Relaxed surfaces of Ni5IrTe4 (Pm)

Miller indices refer to the conventional cell with roughly a = 7.6 Å, b = 3.8 Å, c = 6.1 Å, beta = 91.0°. A slab's termination, or an adsorbate's site, needn't be the most stable one. Unless it was free, the lattice is the bulk crystal's, which may come from another functional.

A (001) slab (2 Ir, 10 Ni and 8 Te atoms), relaxed in r2SCAN with the first 10 atoms held:
20
Lattice="3.8203 0 0 0 7.5832 0 0 0 24.0595" pbc="T T F"
Te 1.91 4.399 5.838
Te 1.91 0.786 5.991
Ni 0 2.593 6.167
Ni 0 4.67 7.511
Ni 1.91 6.4 7.51
Ni 0 0.66 7.745
Ni 1.91 2.566 7.755
Ir 1.91 4.523 9.401
Te 0 6.427 9.4
Te 0 2.617 9.486
Te 1.91 4.329 12.047
Ni 0 2.297 12.119
Te 1.91 0.557 12.197
Ni 0 4.396 13.583
Ni 1.91 6.289 13.761
Ni 1.91 2.36 13.881
Ni 0 0.546 14.064
Ir 1.91 4.356 15.377
Te 0 6.171 15.699
Te 0 2.531 15.774

A (001) slab (2 Ir, 10 Ni and 8 Te atoms), relaxed in r2SCAN with the first 10 atoms held:
20
Lattice="3.8203 0 0 0 7.5832 0 0 0 24.0595" pbc="T T F"
Te 0 2.498 5.787
Te 0 6.151 5.857
Ir 1.91 4.33 6.173
Ni 0 0.513 7.524
Ni 1.91 2.316 7.66
Ni 1.91 6.272 7.787
Ni 0 4.423 7.95
Te 1.91 0.535 9.367
Ni 0 2.36 9.444
Te 1.91 4.283 9.486
Te 0 2.595 12.054
Te 0 6.415 12.129
Ir 1.91 4.548 12.151
Ni 0 0.639 13.792
Ni 1.91 2.559 13.765
Ni 0 4.669 14.036
Ni 1.91 6.399 14.047
Ni 0 2.582 15.359
Te 1.91 0.789 15.552
Te 1.91 4.391 15.701

A (001) slab with H added as an adsorbate (1 H, 4 Ir, 20 Ni and 16 Te atoms), relaxed in r2SCAN with the first 20 atoms held:
41
Lattice="-7.6406 0 0 -3.8203 -7.5832 0 0 0 24.0595" pbc="T T F"
Te -5.73 -3.184 5.838
Te -1.91 -3.184 5.838
Te -9.551 -6.797 5.991
Te -5.73 -6.797 5.991
Ni -7.641 -4.991 6.167
Ni -3.82 -4.991 6.167
Ni -7.641 -2.914 7.511
Ni -3.82 -2.914 7.511
Ni -5.73 -1.183 7.51
Ni -1.91 -1.183 7.51
Ni -7.641 -6.923 7.745
Ni -3.82 -6.923 7.745
Ni -9.551 -5.017 7.755
Ni -5.73 -5.017 7.755
Ir -5.73 -3.06 9.401
Ir -1.91 -3.06 9.401
Te -7.641 -1.156 9.4
Te -3.82 -1.156 9.4
Te -7.641 -4.966 9.486
Te -3.82 -4.966 9.486
Te -5.73 -3.282 12.046
Ni -7.64 -5.271 12.111
Ni -3.821 -5.271 12.111
Te -1.91 -3.287 12.061
Te -5.73 -7.064 12.176
Te -9.551 -7.031 12.17
Ni -7.656 -3.16 13.592
Ni -3.805 -3.16 13.592
Ni -5.73 -1.307 13.734
Ni -5.73 -5.255 13.847
Ni -1.91 -1.33 13.76
Ni -9.551 -5.241 13.875
Ni -7.638 -7.079 13.989
Ni -3.823 -7.079 13.989
Ir -5.73 -3.255 15.35
Ir -1.91 -3.249 15.462
Te -7.616 -5.104 15.717
Te -3.845 -5.104 15.717
Te -7.612 -1.409 15.661
Te -3.849 -1.409 15.661
H -1.91 -3.248 17.049

A (001) slab with H added as an adsorbate (1 H, 4 Ir, 20 Ni and 16 Te atoms), relaxed in r2SCAN with the first 20 atoms held:
41
Lattice="-7.6406 0 0 -3.8203 -7.5832 0 0 0 24.0595" pbc="T T F"
Te -7.641 -5.085 5.787
Te -3.82 -5.085 5.787
Te -7.641 -1.432 5.857
Te -3.82 -1.432 5.857
Ir -5.73 -3.253 6.173
Ir -1.91 -3.253 6.173
Ni -7.641 -7.07 7.524
Ni -3.82 -7.07 7.524
Ni -9.551 -5.267 7.66
Ni -5.73 -5.267 7.66
Ni -5.73 -1.311 7.787
Ni -1.91 -1.311 7.787
Ni -7.641 -3.16 7.95
Ni -3.82 -3.16 7.95
Te -9.551 -7.048 9.367
Te -5.73 -7.048 9.367
Ni -7.641 -5.223 9.444
Ni -3.82 -5.223 9.444
Te -5.73 -3.3 9.486
Te -1.91 -3.3 9.486
Te -3.85 -1.159 11.918
Te -3.809 -4.975 12.029
Te -7.626 -4.997 12.063
Te -7.656 -1.162 12.137
Ir -5.699 -3.013 12.154
Ir -1.954 -2.975 12.168
Ni -5.73 -5.064 13.723
Ni -9.506 -5.041 13.715
Ni -3.816 -6.884 13.766
Ni -7.577 -7.21 13.877
Ni -7.625 -3.007 14.001
Ni -5.857 -1.158 14.041
Ni -3.795 -2.571 14.106
Ni -1.739 -1.167 14.226
H -3.364 -1.075 14.633
Ni -3.787 -4.863 15.246
Ni -7.608 -5.109 15.313
Te -9.569 -6.776 15.544
Te -5.605 -6.691 15.645
Te -1.833 -3.271 15.722
Te -5.724 -3.192 15.66

A (001) slab with S added as an adsorbate (4 Ir, 20 Ni, 1 S and 16 Te atoms), relaxed in r2SCAN with the first 20 atoms held:
41
Lattice="-7.6406 0 0 -3.8203 -7.5832 0 0 0 24.0595" pbc="T T F"
Te -5.73 -3.184 5.838
Te -1.91 -3.184 5.838
Te -9.551 -6.797 5.991
Te -5.73 -6.797 5.991
Ni -7.641 -4.991 6.167
Ni -3.82 -4.991 6.167
Ni -7.641 -2.914 7.511
Ni -3.82 -2.914 7.511
Ni -5.73 -1.183 7.51
Ni -1.91 -1.183 7.51
Ni -7.641 -6.923 7.745
Ni -3.82 -6.923 7.745
Ni -9.551 -5.017 7.755
Ni -5.73 -5.017 7.755
Ir -5.73 -3.06 9.401
Ir -1.91 -3.06 9.401
Te -7.641 -1.156 9.4
Te -3.82 -1.156 9.4
Te -7.641 -4.966 9.486
Te -3.82 -4.966 9.486
Te -5.73 -7.022 11.708
Ni -7.644 -5.502 12.069
Ni -3.817 -5.502 12.069
Te -5.73 -3.126 12.07
Te -1.91 -3.078 12.084
Te -9.551 -7.082 12.2
Ni -5.73 -5.246 13.602
Ni -7.635 -3.479 13.563
Ni -3.825 -3.479 13.563
Ni -1.91 -1.049 13.555
Ni -9.551 -5.111 13.764
Ni -5.73 -1.298 13.825
Ni -7.788 -6.925 14.261
Ni -3.673 -6.925 14.261
S -5.73 -6.957 14.915
Ir -5.73 -3.349 15.343
Ir -1.91 -2.975 15.267
Te -7.487 -1.451 15.84
Te -3.973 -1.451 15.84
Te -7.816 -4.855 15.883
Te -3.645 -4.855 15.883

A (001) slab with S added as an adsorbate (4 Ir, 20 Ni, 1 S and 16 Te atoms), relaxed in r2SCAN with the first 20 atoms held:
41
Lattice="-7.6406 0 0 -3.8203 -7.5832 0 0 0 24.0595" pbc="T T F"
Te -5.73 -3.184 5.838
Te -1.91 -3.184 5.838
Te -9.551 -6.797 5.991
Te -5.73 -6.797 5.991
Ni -7.641 -4.991 6.167
Ni -3.82 -4.991 6.167
Ni -7.641 -2.914 7.511
Ni -3.82 -2.914 7.511
Ni -5.73 -1.183 7.51
Ni -1.91 -1.183 7.51
Ni -7.641 -6.923 7.745
Ni -3.82 -6.923 7.745
Ni -9.551 -5.017 7.755
Ni -5.73 -5.017 7.755
Ir -5.73 -3.06 9.401
Ir -1.91 -3.06 9.401
Te -7.641 -1.156 9.4
Te -3.82 -1.156 9.4
Te -7.641 -4.966 9.486
Te -3.82 -4.966 9.486
Te -9.416 -7.052 12.117
Te -5.864 -7.052 12.117
Ni -7.64 -5.136 12.072
Te -5.744 -3.202 12.052
Te -1.894 -3.202 12.053
Ni -3.82 -5.675 12.327
Ni -7.64 -0.452 13.459
Ni -3.819 -3.528 13.61
Ni -5.236 -1.362 13.631
Ni -2.402 -1.362 13.631
Ni -7.639 -2.928 13.673
Ni -9.381 -5.022 13.873
Ni -5.898 -5.021 13.873
Ni -7.64 -6.837 14.012
Te -3.819 -5.912 14.855
Ir -5.585 -3.064 15.519
Ir -2.051 -3.064 15.518
Te -7.64 -4.952 15.809
Te -7.639 -1.507 15.794
Te -3.818 -1.013 15.778
S -3.818 -3.969 16.69

A (001) slab with S added as an adsorbate (4 Ir, 20 Ni, 1 S and 16 Te atoms), relaxed in r2SCAN with the first 20 atoms held:
41
Lattice="-7.6406 0 0 -3.8203 -7.5832 0 0 0 24.0595" pbc="T T F"
Te -5.73 -3.184 5.838
Te -1.91 -3.184 5.838
Te -9.551 -6.797 5.991
Te -5.73 -6.797 5.991
Ni -7.641 -4.991 6.167
Ni -3.82 -4.991 6.167
Ni -7.641 -2.914 7.511
Ni -3.82 -2.914 7.511
Ni -5.73 -1.183 7.51
Ni -1.91 -1.183 7.51
Ni -7.641 -6.923 7.745
Ni -3.82 -6.923 7.745
Ni -9.551 -5.017 7.755
Ni -5.73 -5.017 7.755
Ir -5.73 -3.06 9.401
Ir -1.91 -3.06 9.401
Te -7.641 -1.156 9.4
Te -3.82 -1.156 9.4
Te -7.641 -4.966 9.486
Te -3.82 -4.966 9.486
Ni -7.641 -5.363 11.922
Te -5.723 -3.219 12.078
Te -1.917 -3.219 12.078
Te -9.546 -7.011 12.158
Te -5.735 -7.011 12.158
Ni -3.82 -5.307 12.313
Ni -9.269 -5.097 13.721
Ni -6.012 -5.097 13.721
Ni -3.82 -3.098 13.682
Ni -7.641 -2.999 13.657
Ni -5.734 -1.339 13.823
Ni -1.906 -1.339 13.823
Ni -7.641 -7.151 13.871
Ni -3.82 -5.296 14.759
Te -7.641 -0.198 14.898
Ir -5.792 -3.349 15.568
Ir -1.848 -3.349 15.568
Te -3.82 -1.391 15.602
Te -7.641 -5.341 15.679
S -7.641 -2.365 16.476
Te -3.82 -4.444 17.005

A (001) slab (4 Ir, 20 Ni and 16 Te atoms), relaxed in r2SCAN with the first 20 atoms held:
40
Lattice="-7.6406 0 0 -3.8203 -7.5832 0 0 0 24.0595" pbc="T T F"
Te -5.73 -3.184 5.838
Te -1.91 -3.184 5.838
Te -9.551 -6.797 5.991
Te -5.73 -6.797 5.991
Ni -7.641 -4.991 6.167
Ni -3.82 -4.991 6.167
Ni -7.641 -2.914 7.511
Ni -3.82 -2.914 7.511
Ni -5.73 -1.183 7.51
Ni -1.91 -1.183 7.51
Ni -7.641 -6.923 7.745
Ni -3.82 -6.923 7.745
Ni -9.551 -5.017 7.755
Ni -5.73 -5.017 7.755
Ir -5.73 -3.06 9.401
Ir -1.91 -3.06 9.401
Te -7.641 -1.156 9.4
Te -3.82 -1.156 9.4
Te -7.641 -4.966 9.486
Te -3.82 -4.966 9.486
Te -5.73 -3.259 12.047
Ni -7.629 -5.271 12.123
Ni -3.832 -5.271 12.123
Te -1.91 -3.24 12.052
Te -9.551 -7.02 12.199
Te -5.73 -7.023 12.199
Ni -7.639 -3.18 13.588
Ni -3.822 -3.18 13.588
Ni -5.73 -1.289 13.765
Ni -1.91 -1.281 13.771
Ni -9.551 -5.208 13.872
Ni -5.73 -5.225 13.891
Ni -7.647 -7.026 14.07
Ni -3.814 -7.026 14.07
Ir -5.73 -3.223 15.382
Ir -1.91 -3.223 15.38
Te -7.639 -1.406 15.699
Te -3.822 -1.406 15.699
Te -7.641 -5.043 15.783
Te -3.819 -5.043 15.783
